Relaxed point defects in NaAlSiTeSSe2 (P1)

Each is one defect in a periodic cell, named by the atoms that it adds and removes. Nearby atoms may have rearranged, and its site needn't be the most stable one. Unless it was free, the lattice is the bulk crystal's, which may come from another functional.

Al in place of one Se atom (Al8Na7S7Se13Si7Te7, charge -2, atomic moments summing to 0.2 μB), loosely relaxed in r2SCAN+rVV10:
49
Lattice="3.6935 8.9914 4.7755 -9.8021 2.8629 4.6148 -2.13 -7.9198 9.2382" pbc="T T T"
Si -1.266 -1.125 3.743
Si -0.336 5.417 3.745
Te -0.534 1.299 3.945
Te -6.829 1.565 3.872
S -0.309 -1.984 5.507
S -6.189 4.766 5.533
S 0.38 4.52 5.551
Na -8.788 3.302 5.808
Na -2.226 3.296 5.923
Al -4.943 6.689 6.009
Na -2.807 -3.327 6.079
Al 0.321 0.098 6.089
Al -6.175 0.424 6.089
Al 0.138 6.704 6.363
Al -2.488 6.896 6.52
Se 2.926 7.031 6.518
Se -3.832 0.738 6.556
Se -1.357 -5.443 8.01
Se -5.908 7.771 7.992
Se -6.981 1.432 8.119
Se -0.515 0.942 8.187
Si -4.728 1.754 8.388
Si -3.609 8.004 8.404
Te -4.692 -2.503 8.486
Te -3.941 4.155 8.568
Se 0.172 7.544 8.649
S -4.713 -5.792 10.107
S -4.033 0.862 10.21
Na -6.599 -0.54 10.404
Na -5.978 6.241 10.45
S -3.317 7.386 10.516
Al -3.923 -3.738 10.667
Al -3.2 2.882 10.744
Na 0.261 -1.082 10.875
Se -7.989 -3.162 11.041
Se -1.592 -3.513 11.125
Se -7.165 3.416 11.132
Se -0.868 3.129 11.184
Se -4.745 -2.804 12.703
Se -3.986 3.788 12.815
Si -8.894 -2.244 12.959
Si -8.093 4.266 13.04
Te -1.796 -0.09 13.087
Te -8.067 0.103 13.094
Si -1.732 4.09 13.068
Te -7.449 6.693 13.208
S -7.299 3.42 14.846
Na -3.673 1.993 15.191
Al -6.598 5.501 15.364

Al in place of one Te atom (Al8Na7S7Se14Si7Te6, charge -1), loosely relaxed in r2SCAN+rVV10:
49
Lattice="3.6935 8.9914 4.7755 -9.8021 2.8629 4.6148 -2.13 -7.9198 9.2382" pbc="T T T"
Si -1.233 -0.955 3.709
Si -0.319 5.482 3.7
Te -0.604 1.465 3.877
S 0.408 4.588 5.512
S -0.572 -1.731 5.586
S -5.944 4.855 5.621
Na -2.937 -3.45 5.801
Al -5.156 6.933 6.03
Al 0.242 0.334 6.083
Al -6.4 0.468 6.086
Na -2.267 3.46 6.095
Al 1.165 6.623 6.127
Na -8.351 3.553 6.288
Se -3.998 0.855 6.395
Se -2.798 6.947 6.422
Se -0.598 1.378 8.051
Se 0.236 7.589 8.126
Se -5.836 8.004 8.055
Se -7.007 1.182 8.328
Si -3.494 8.118 8.302
Te -4.716 -2.575 8.425
Si -4.759 1.632 8.39
Te -4.098 4.044 8.682
Al -3.626 10.518 8.713
S -4.704 -5.808 10.132
S -3.902 0.706 10.14
Na -0.46 -0.711 10.183
S -3.048 7.258 10.24
Na -6.46 -0.832 10.512
Na -5.834 6.212 10.535
Al -3.897 -3.751 10.618
Al -3.223 2.772 10.778
Se -1.572 -3.387 11.042
Se -8.028 -3.478 11.186
Se -0.889 3.089 11.177
Se -7.256 3.493 11.156
Se -6.348 9.972 11.239
Se -4.706 -2.787 12.66
Se -11.112 -2.734 12.828
Se -4.005 3.611 12.883
Si -8.862 -2.34 12.982
Te -8.161 0.083 13.029
Si -8.103 4.552 13.028
Te -1.654 -0.071 13.13
Si -1.761 4.011 13.078
Te -7.248 6.825 13.211
S -7.655 3.33 14.744
Na -3.493 1.607 15.162
Al -6.495 4.42 16.325

Al in place of one Te atom (Al8Na7S7Se14Si7Te6, charge -3), relaxed in r2SCAN+rVV10:
49
Lattice="3.6935 8.9914 4.7755 -9.8021 2.8629 4.6148 -2.13 -7.9198 9.2382" pbc="T T T"
Al -6.516 1.666 3.598
Si -1.186 -1.1 3.703
Te -0.524 1.325 3.819
Si -0.471 5.441 3.751
S -5.987 4.819 5.437
S 0.207 4.469 5.542
S -0.416 -1.847 5.57
Al -6.17 0.632 5.816
Na -8.372 3.274 5.798
Na -2.444 3.257 5.861
Na -2.675 -3.621 6.028
Al 0.276 0.259 6.077
Al -5.257 6.841 6.121
Al 1.115 6.396 6.28
Se -2.97 7.055 6.536
Se -3.796 0.692 6.579
Se -0.553 1.179 8.107
Se -6.947 1.415 8.077
Se -6.143 7.735 8.119
Se 0.279 7.438 8.274
Si -3.801 8.447 8.337
Te -4.766 -2.537 8.379
Si -4.713 1.654 8.404
Te -3.931 4.047 8.624
S -4.742 -5.765 10.128
S -3.139 7.459 10.188
S -4.105 0.754 10.266
Na -6.955 -0.262 10.412
Al -4.03 -3.674 10.612
Na -5.615 6.113 10.587
Al -3.249 2.773 10.79
Se -8.118 -2.924 10.935
Na 0.144 -0.956 10.968
Se -1.712 -3.384 11.086
Se -7.217 3.435 11.132
Se -0.909 3.007 11.224
Se -6.377 9.838 11.208
Se -4.849 -2.753 12.663
Se -11.145 -2.667 12.75
Si -8.919 -2.151 12.907
Se -4.029 3.674 12.862
Si -8.094 4.479 13.019
Te -7.364 6.802 13.046
Si -1.779 4.038 13.071
Te -8.263 0.239 13.226
Te -1.757 -0.146 13.323
S -7.484 3.419 14.782
Na -3.538 1.626 15.255
Al -6.225 4.463 16.349

Al in place of one Te atom (Al8Na7S7Se14Si7Te6, charge -2, atomic moments summing to 0.2 μB), relaxed in r2SCAN+rVV10:
49
Lattice="3.6935 8.9914 4.7755 -9.8021 2.8629 4.6148 -2.13 -7.9198 9.2382" pbc="T T T"
Si -1.217 -1.053 3.719
Si -0.415 5.455 3.748
Al -6.935 1.647 3.771
Te -0.588 1.376 3.882
S -5.951 4.795 5.427
S 0.316 4.531 5.543
S -0.458 -1.836 5.567
Al -6.198 0.592 5.91
Na -2.712 -3.598 5.998
Na -2.281 3.309 6.024
Al -5.229 6.84 6.05
Al 0.259 0.249 6.096
Na -8.418 3.554 6.067
Al 1.118 6.531 6.218
Se -3.813 0.725 6.519
Se -2.933 7.067 6.53
Se -6.142 7.731 8.045
Se -0.548 1.179 8.134
Se -6.93 1.335 8.151
Se 0.251 7.477 8.249
Si -3.848 8.308 8.333
Te -4.751 -2.547 8.409
Si -4.686 1.642 8.395
Te -3.95 4.046 8.633
S -4.792 -5.772 10.172
S -3.989 0.734 10.223
S -3.192 7.431 10.218
Na -6.643 -0.542 10.391
Al -4.02 -3.697 10.646
Na -5.722 6.1 10.559
Na -0.021 -0.889 10.691
Al -3.209 2.774 10.783
Se -8.053 -3.092 10.942
Se -1.688 -3.402 11.076
Se -7.232 3.454 11.11
Se -0.882 3.043 11.248
Se -6.379 9.922 11.218
Se -4.799 -2.773 12.706
Se -11.107 -2.673 12.723
Se -4.035 3.669 12.844
Si -8.864 -2.209 12.871
Si -8.077 4.483 13.005
Te -8.17 0.179 13.112
Si -1.791 4.037 13.097
Te -7.321 6.785 13.103
Te -1.762 -0.1 13.255
S -7.461 3.349 14.728
Na -3.671 1.712 15.215
Al -6.293 4.494 16.269

Si in place of one S atom (Al7Na7S6Se14Si8Te7, charge -2), relaxed in r2SCAN+rVV10:
49
Lattice="3.6935 8.9914 4.7755 -9.8021 2.8629 4.6148 -2.13 -7.9198 9.2382" pbc="T T T"
Si -1.265 -1.01 3.765
Si -0.373 5.507 3.755
Te -6.883 1.678 4.021
Te -0.688 1.417 4.087
Na -3.388 3.291 5.347
S -0.472 -1.918 5.544
S 0.228 4.664 5.62
Na -8.98 3.812 5.835
Si -6.108 4.439 5.844
Na -2.776 -3.485 5.996
Al -6.165 0.366 6.134
Al -5.28 6.652 6.125
Al 0.241 0.128 6.174
Al 1.035 6.7 6.168
Se -3.814 0.614 6.563
Se -2.938 7.308 6.576
Se -6.108 7.887 8.143
Se -0.459 0.926 8.311
Se -6.908 1.19 8.255
Se 0.201 7.539 8.263
Te -4.633 -2.538 8.394
Si -4.665 1.607 8.435
Si -3.871 8.249 8.425
Te -3.859 3.994 8.578
S -4.646 -5.757 10.15
S -3.903 0.73 10.239
S -3.233 7.333 10.283
Na -5.817 5.916 10.351
Al -3.882 -3.664 10.618
Na -6.446 -0.649 10.61
Na 0.23 -0.987 10.723
Al -3.105 2.785 10.743
Se -7.878 -3.211 11.005
Se -7.212 3.315 11.096
Se -1.575 -3.426 11.154
Se -0.775 3.067 11.201
Se -6.452 9.986 11.246
Se -11.074 -2.528 12.509
Se -4.752 -2.637 12.596
Se -3.906 3.711 12.806
Si -8.015 4.214 13.04
Si -8.743 -2.428 13.144
Te -8.099 0.062 13.144
Si -1.662 4.05 13.062
Te -7.323 6.632 13.102
Te -1.768 -0.02 13.176
S -7.172 3.405 14.825
Na -3.707 2.038 15.331
Al -6.463 5.514 15.335

Si in place of one S atom (Al7Na7S6Se14Si8Te7, charge -1, atomic moments summing to 0.3 μB), relaxed in r2SCAN+rVV10:
49
Lattice="3.6935 8.9914 4.7755 -9.8021 2.8629 4.6148 -2.13 -7.9198 9.2382" pbc="T T T"
Si -1.212 -1.058 3.747
Si -0.414 5.474 3.79
Te -0.526 1.348 3.959
Te -6.893 1.641 3.967
S -0.461 -1.934 5.555
Na -8.997 3.534 5.611
Na -2.678 3.276 5.711
Si -5.951 4.47 5.683
S 0.198 4.614 5.652
Na -2.943 -3.343 5.922
Al 0.285 0.12 6.131
Al -6.138 0.371 6.107
Al -5.188 6.743 6.081
Al 1.015 6.656 6.197
Se -3.792 0.634 6.548
Se -2.871 7.3 6.572
Se -1.328 -5.341 7.96
Se -6.085 7.835 8.109
Se -0.511 0.983 8.217
Se -6.904 1.217 8.21
Se 0.233 7.568 8.273
Si -4.661 1.608 8.428
Si -3.85 8.208 8.422
Te -4.685 -2.536 8.471
Te -3.892 4.008 8.604
S -4.688 -5.793 10.159
S -3.917 0.737 10.242
S -3.197 7.32 10.279
Na -5.799 5.97 10.44
Na -6.474 -0.607 10.596
Al -3.93 -3.715 10.667
Na 0.086 -0.931 10.695
Al -3.127 2.788 10.767
Se -7.958 -3.154 11.001
Se -7.188 3.34 11.143
Se -1.619 -3.43 11.175
Se -0.801 3.084 11.222
Se -6.451 9.858 11.235
Se -4.796 -2.727 12.673
Se -3.947 3.716 12.819
Si -8.819 -2.315 13.028
Si -8.072 4.257 13.044
Si -1.701 4.051 13.088
Te -7.389 6.673 13.144
Te -1.803 -0.056 13.214
Te -8.119 0.138 13.155
S -7.295 3.449 14.867
Na -3.692 2.014 15.291
Al -6.567 5.545 15.36

Si in place of one Se atom (Al7Na7S7Se13Si8Te7, charge -2), relaxed in r2SCAN+rVV10:
49
Lattice="3.6935 8.9914 4.7755 -9.8021 2.8629 4.6148 -2.13 -7.9198 9.2382" pbc="T T T"
Si -1.167 -1.051 3.675
Si -0.446 5.462 3.76
Te -0.45 1.353 3.907
Te -6.704 1.577 3.861
S -0.508 -1.917 5.537
S 0.127 4.625 5.644
S -6.046 4.856 5.566
Na -3.138 -3.207 5.773
Na -2.48 3.346 5.806
Na -8.45 3.393 5.86
Al -6.023 0.307 5.985
Al 1.168 6.6 6.043
Al 0.277 0.125 6.11
Al -5.457 6.979 6.364
Se -3.689 0.64 6.519
Se -3.047 7.196 6.603
Se -6.852 1.233 8.079
Se 0.295 7.577 8.101
Se -0.508 0.994 8.2
Si -4.616 1.599 8.373
Si -6.366 7.892 8.363
Te -4.731 -2.529 8.472
Si -4.117 8.139 8.473
Te -3.929 4.006 8.553
S -4.776 -5.792 10.141
S -3.934 0.741 10.22
S -3.1 7.276 10.282
Na -6.513 -0.586 10.523
Na -5.727 6.023 10.505
Al -3.979 -3.736 10.666
Al -3.172 2.806 10.732
Na 0.231 -1.005 10.914
Se -1.672 -3.436 11.136
Se -7.969 -3.157 11.066
Se -7.193 3.344 11.139
Se -0.85 3.131 11.205
Se -6.352 9.827 11.199
Se -4.83 -2.75 12.676
Se -11.104 -2.573 12.682
Se -4.005 3.7 12.798
Si -8.838 -2.207 12.983
Si -8.072 4.258 13.042
Te -8.131 0.166 13.116
Si -1.767 4.066 13.084
Te -1.852 -0.057 13.17
Te -7.403 6.677 13.213
S -7.287 3.431 14.855
Na -3.68 1.712 15.261
Al -6.588 5.506 15.411

Si in place of one Te atom (Al7Na7S7Se14Si8Te6, charge -2), relaxed in r2SCAN+rVV10:
49
Lattice="3.6935 8.9914 4.7755 -9.8021 2.8629 4.6148 -2.13 -7.9198 9.2382" pbc="T T T"
Si -1.194 -1.072 3.73
Si -6.746 1.565 3.678
Si -0.437 5.473 3.767
Te -0.502 1.342 3.879
S -5.981 4.824 5.54
S -0.434 -1.862 5.578
S 0.276 4.552 5.572
Al -6.172 0.649 5.803
Na -8.412 3.312 5.897
Na -2.35 3.327 5.915
Na -2.645 -3.675 6.044
Al 0.311 0.218 6.114
Al -5.292 6.905 6.078
Al 1.08 6.559 6.224
Se -3.816 0.788 6.469
Se -3.004 7.205 6.522
Se -6.942 1.435 8.017
Se -6.17 7.894 8.049
Se -0.492 1.131 8.167
Si -4.701 1.716 8.341
Se 0.265 7.491 8.28
Si -3.886 8.438 8.328
Te -4.748 -2.541 8.399
Te -3.928 4.103 8.623
S -4.711 -5.768 10.148
S -4.073 0.78 10.175
S -3.218 7.516 10.178
Na -6.852 -0.517 10.258
Na -5.805 6.17 10.485
Al -4.009 -3.676 10.647
Na -0.129 -0.796 10.622
Al -3.238 2.795 10.776
Se -8.032 -3.189 11.042
Se -1.687 -3.366 11.099
Se -0.895 3.035 11.219
Se -7.177 3.383 11.162
Se -6.402 9.852 11.232
Se -4.817 -2.764 12.707
Se -11.108 -2.828 12.774
Si -8.882 -2.276 12.939
Se -4.007 3.655 12.87
Te -8.262 0.135 13.101
Si -1.766 4.029 13.086
Si -8.011 4.408 13.072
Te -7.27 6.715 13.145
Te -1.806 -0.077 13.274
S -7.427 3.255 14.801
Na -3.494 1.774 15.428
Al -6.234 4.348 16.367

Si in place of one Te atom (Al7Na7S7Se14Si8Te6, charge -1, atomic moments summing to 0.3 μB), relaxed in r2SCAN+rVV10:
49
Lattice="3.6935 8.9914 4.7755 -9.8021 2.8629 4.6148 -2.13 -7.9198 9.2382" pbc="T T T"
Si -1.219 -1.031 3.726
Si -7.075 1.563 3.819
Si -0.388 5.465 3.761
Te -0.567 1.384 3.931
S -0.47 -1.841 5.566
S 0.349 4.576 5.573
S -5.911 4.801 5.553
Al -6.218 0.619 5.896
Na -2.706 -3.622 6.005
Na -2.258 3.351 5.995
Al -5.251 6.909 6.019
Al 0.287 0.225 6.126
Na -8.429 3.568 6.159
Al 1.102 6.618 6.185
Se -3.863 0.825 6.421
Se -2.952 7.252 6.502
Se -6.154 7.864 8.008
Se -6.962 1.437 8.059
Se -0.495 1.153 8.179
Se 0.242 7.534 8.233
Si -4.705 1.734 8.335
Si -3.9 8.321 8.327
Te -4.73 -2.545 8.414
Te -3.932 4.113 8.623
S -4.039 0.781 10.14
S -4.722 -5.776 10.15
Na -6.749 -0.612 10.249
S -3.236 7.493 10.201
Na -0.164 -0.827 10.54
Na -5.875 6.12 10.504
Al -3.99 -3.694 10.657
Al -3.211 2.793 10.762
Se -7.972 -3.366 11.09
Se -1.657 -3.398 11.091
Se -7.197 3.395 11.15
Se -0.873 3.047 11.216
Se -6.389 9.926 11.226
Se -4.769 -2.78 12.726
Se -11.076 -2.862 12.805
Se -4.003 3.667 12.846
Si -8.833 -2.352 12.945
Te -8.219 0.072 13.023
Si -1.758 4.03 13.081
Si -8.01 4.413 13.064
Te -1.779 -0.071 13.216
Te -7.231 6.707 13.208
S -7.426 3.197 14.762
Na -3.538 1.811 15.269
Al -6.31 4.384 16.287

One interstitial Na atom (Al14Na15S14Se28Si14Te14, charge +1), relaxed in r2SCAN+rVV10:
99
Lattice="-4.7698 13.2488 0.0857 8.4823 7.7214 -9.191 -2.3547 -7.5969 -14.0801" pbc="T T T"
Al 4.31 4.392 -21.854
Se 1.014 11.427 -21.324
Se 2.63 -1.305 -19.783
Se 3.472 5.396 -19.831
Si 0.102 12.353 -19.441
Te 5.467 1.543 -19.31
Te 0.112 8.201 -19.337
Na 2.345 2.909 -18.785
S 6.481 4.734 -17.673
S 0.143 4.905 -17.741
S 0.866 11.512 -17.62
Na 4.529 9.95 -17.344
Al 0.004 0.397 -17.17
Al 0.905 6.974 -17.165
Na -1.636 10.099 -17.243
Al 1.549 13.599 -17.069
Se 2.338 0.758 -16.756
Se -3.169 7.553 -16.763
Se 3.224 7.282 -16.678
Se -1.556 -5.176 -15.222
Se -0.799 1.374 -15.137
Na 5.218 4.361 -15.149
Se 0.052 7.917 -15.13
Se 6.418 7.545 -14.982
Si 1.453 1.722 -14.88
Si -4.083 8.465 -14.87
Se 0.802 14.452 -14.946
Te 1.36 -2.372 -14.77
Si 2.298 8.261 -14.822
Te 2.105 4.141 -14.683
Te -4.2 4.373 -14.74
Si 3.067 14.772 -14.741
Te 3.023 10.661 -14.646
S 2.188 0.866 -13.056
S -4.153 1.095 -13.12
S 2.994 7.391 -12.99
S -3.34 7.611 -13.047
S 3.831 13.906 -12.936
Na -0.38 -0.457 -12.694
Al -3.412 3.162 -12.564
Na 0.381 6.102 -12.644
Na -5.885 6.306 -12.572
Al 2.88 2.938 -12.479
Al 3.784 9.448 -12.461
Al -2.603 9.683 -12.509
Na 1.304 12.524 -12.525
Se -1.857 -3.058 -12.156
Se 5.225 3.322 -12.082
Se -1.094 3.474 -12.092
Na 7.14 5.872 -12.142
Se -0.275 9.995 -12.067
Se 6.093 9.735 -11.936
Se -4.258 4.095 -10.522
Se 2.914 10.443 -10.45
Se 2.093 3.83 -10.405
Se -3.413 10.612 -10.45
Si -2.757 -2.096 -10.284
Se 3.704 16.897 -10.306
Si 4.336 4.238 -10.167
Si -2.006 4.421 -10.218
Si -1.161 10.948 -10.186
Te -2.048 0.307 -10.075
Si 5.159 10.761 -10.108
Te 5.015 6.643 -9.952
Te -1.279 6.819 -10.011
Te 5.908 13.156 -9.98
Te -0.454 13.353 -9.983
S -1.323 3.533 -8.387
S -0.436 10.072 -8.359
S 0.342 16.602 -8.288
Na 3.047 8.507 -8.156
S 5.797 9.936 -8.228
Na 2.561 2.006 -7.962
Na -3.046 8.763 -8.023
Al -1.232 -0.924 -7.929
Na 4.172 15.043 -7.861
Al 5.818 5.424 -7.773
Al -0.528 5.577 -7.835
Al 0.317 12.132 -7.805
Se 1.085 -0.619 -7.472
Se -4.587 6.161 -7.479
Se 1.808 5.853 -7.375
Se 2.652 12.437 -7.346
Se -1.331 6.504 -5.773
Se -0.494 13.054 -5.742
Si 0.179 0.256 -5.562
Si 0.922 6.803 -5.497
Si 1.752 13.401 -5.478
Te 0.778 2.691 -5.395
Te -4.739 9.471 -5.355
Te 1.599 9.227 -5.301
S 1.62 5.941 -3.664
S -3.761 12.684 -3.678
Na -0.958 4.598 -3.388
Na -0.149 11.233 -3.273
Al 1.642 1.545 -3.209
Al -3.948 8.255 -3.17
Se -1.634 8.629 -2.748
Si -2.522 9.564 -0.858

Al in place of one Si atom (Al15Na14S14Se28Si13Te14, charge -1), relaxed in r2SCAN+rVV10:
98
Lattice="-4.7698 13.2488 0.0857 8.4823 7.7214 -9.191 -2.3547 -7.5969 -14.0801" pbc="T T T"
Al 4.27 4.299 -21.843
Se 1.012 11.448 -21.344
Se 3.482 5.235 -19.782
Se 2.664 -1.317 -19.718
Te 0.136 8.153 -19.422
Si 0.132 12.333 -19.428
Te 5.563 1.499 -19.33
S 6.435 4.704 -17.674
S 0.096 4.899 -17.722
S 0.925 11.473 -17.629
Na 4.741 9.812 -17.313
Na -1.557 10.028 -17.271
Na 3.822 3.428 -17.239
Al 0.913 6.95 -17.236
Al 0.036 0.414 -17.106
Al 1.637 13.553 -17.079
Se -3.139 7.461 -16.78
Se 2.357 0.804 -16.702
Se 3.233 7.248 -16.748
Se -1.509 -5.177 -15.259
Se 0.077 7.941 -15.225
Se -0.776 1.219 -15
Se 0.794 14.432 -15.01
Si 2.327 8.265 -14.903
Si -4.021 8.412 -14.889
Te 1.462 -2.445 -14.804
Si 1.453 1.692 -14.796
Te 3.075 10.664 -14.752
Te -4.201 4.348 -14.696
Si 3.036 14.82 -14.736
Te 2.049 4.131 -14.624
S -4.21 1.076 -13.077
S 3.023 7.411 -13.058
S -3.309 7.534 -13.072
S 2.288 0.869 -13.001
S 3.744 13.948 -12.911
Na -5.894 6.309 -12.613
Na 0.295 6.336 -12.649
Na 1.165 12.47 -12.635
Na -0.049 -0.72 -12.505
Al 2.937 2.967 -12.453
Al -3.409 3.123 -12.523
Na 6.719 6.001 -12.521
Al 3.796 9.477 -12.54
Al -2.508 9.601 -12.498
Se -1.884 -3.156 -12.211
Se -0.179 9.821 -12.172
Se 5.251 3.398 -12.051
Se -1.093 3.51 -12.088
Se 6.112 9.747 -12
Se 2.932 10.497 -10.553
Se -4.236 4.021 -10.456
Se -3.421 10.509 -10.502
Se 2.109 3.827 -10.375
Si -2.745 -2.179 -10.332
Se 3.674 16.926 -10.303
Te -2 0.224 -10.179
Si -1.988 4.407 -10.186
Si 5.175 10.745 -10.157
Al -1.063 10.836 -10.198
Si 4.345 4.253 -10.131
Te 5.941 13.13 -9.966
Te -0.337 13.337 -9.979
Te 4.931 6.687 -9.89
Te -1.32 6.812 -9.945
S -1.244 3.52 -8.377
S -0.287 9.94 -8.263
S 5.768 9.872 -8.297
S 0.367 16.645 -8.246
Na 2.715 8.81 -8.136
Al -1.247 -0.964 -7.97
Na 2.724 1.849 -8.041
Na -2.981 8.883 -7.955
Na 4.029 14.975 -8.005
Al -0.517 5.585 -7.78
Al 0.353 12.04 -7.847
Al 5.8 5.473 -7.748
Se 1.079 -0.657 -7.51
Se 1.8 5.991 -7.351
Se -4.53 6.213 -7.445
Se 2.687 12.358 -7.335
Se -2.062 -0.003 -5.921
Se -0.477 13.015 -5.785
Se -1.337 6.443 -5.691
Si 0.191 0.314 -5.637
Te 0.935 2.71 -5.457
Si 1.766 13.343 -5.494
Si 0.902 6.861 -5.434
Te -4.758 9.504 -5.338
Te 1.583 9.261 -5.16
S -3.887 12.707 -3.704
S 1.67 5.955 -3.646
Na -0.788 4.535 -3.308
Na -0.228 11.249 -3.304
Al 1.664 1.514 -3.247
Al -3.977 8.284 -3.168
Se -1.655 8.618 -2.703
Si -2.56 9.548 -0.82

One Na vacancy (Al14Na13S14Se28Si14Te14, charge -1), relaxed in r2SCAN+rVV10:
97
Lattice="-4.7698 13.2488 0.0857 8.4823 7.7214 -9.191 -2.3547 -7.5969 -14.0801" pbc="T T T"
Al 4.3 4.311 -21.819
Se 1.063 11.352 -21.378
Se 2.698 -1.263 -19.844
Se 3.466 5.236 -19.763
Si 0.2 12.33 -19.516
Te 5.708 1.468 -19.421
Te 0.058 8.19 -19.341
S 6.439 4.735 -17.666
S 0.078 4.921 -17.703
S 0.88 11.459 -17.661
Na 3.909 3.325 -17.367
Na -1.697 10.133 -17.308
Al 0.048 0.461 -17.225
Al 0.833 6.985 -17.157
Na 4.665 9.908 -17.246
Al 1.613 13.537 -17.135
Se 2.37 0.783 -16.777
Se 3.158 7.308 -16.703
Se -3.198 7.53 -16.746
Se -1.592 -5.117 -15.259
Se -0.777 1.385 -15.171
Se 0.011 7.898 -15.097
Se 0.806 14.42 -15.035
Si 1.472 1.729 -14.898
Te 1.374 -2.388 -14.769
Si 2.257 8.257 -14.825
Si -4.128 8.445 -14.845
Si 3.05 14.771 -14.762
Te 2.185 4.133 -14.72
Te -4.251 4.36 -14.73
Te 2.96 10.662 -14.635
S 2.193 0.871 -13.067
S -4.163 1.085 -13.115
S 2.973 7.392 -12.996
S -3.389 7.602 -13.034
S 3.775 13.91 -12.932
Na -0.38 -0.481 -12.742
Na 0.394 6.042 -12.652
Al -3.46 3.174 -12.557
Na 6.793 5.859 -12.597
Na 1.203 12.583 -12.597
Al 2.951 2.934 -12.526
Al -2.607 9.634 -12.523
Al 3.733 9.456 -12.448
Se -1.869 -3.06 -12.178
Se 5.271 3.256 -12.068
Se -1.111 3.458 -12.121
Se 6.051 9.785 -11.993
Se -0.279 9.985 -12.046
Se 2.123 3.846 -10.467
Se -4.227 4.016 -10.451
Se -3.427 10.569 -10.452
Se 2.903 10.372 -10.392
Si -2.768 -2.123 -10.305
Se 3.705 16.89 -10.342
Si 4.373 4.205 -10.184
Si -1.996 4.377 -10.222
Si -1.188 10.922 -10.172
Te -2.067 0.283 -10.108
Si 5.153 10.729 -10.107
Te 5.083 6.6 -9.987
Te -1.289 6.794 -10.034
Te -0.48 13.329 -9.971
Te 5.86 13.131 -9.916
S -1.236 3.523 -8.4
S 5.866 9.863 -8.288
S -0.472 10.058 -8.339
S 0.309 16.575 -8.275
Na 2.521 1.991 -8.029
Na -3.047 8.701 -8.021
Al -1.289 -0.927 -7.929
Al -0.496 5.592 -7.861
Na 3.333 8.515 -7.933
Na 4.111 15.064 -7.881
Al 5.889 5.377 -7.797
Al 0.289 12.118 -7.785
Se 1.034 -0.611 -7.475
Se 1.826 5.93 -7.404
Se -4.535 6.11 -7.444
Se 2.612 12.451 -7.332
Se -2.107 -0.014 -5.863
Se -1.323 6.501 -5.796
Se -0.54 13.028 -5.727
Si 0.143 0.352 -5.596
Si 0.922 6.865 -5.521
Te 0.84 2.756 -5.424
Te -4.725 9.457 -5.38
Si 1.707 13.385 -5.447
Te 1.615 9.272 -5.323
S 1.651 5.999 -3.701
S -3.91 12.75 -3.683
Na -0.897 4.647 -3.324
Al 1.603 1.577 -3.202
Al -3.944 8.249 -3.192
Na -0.152 11.201 -3.235
Se -1.625 8.58 -2.742
Si -2.523 9.555 -0.863
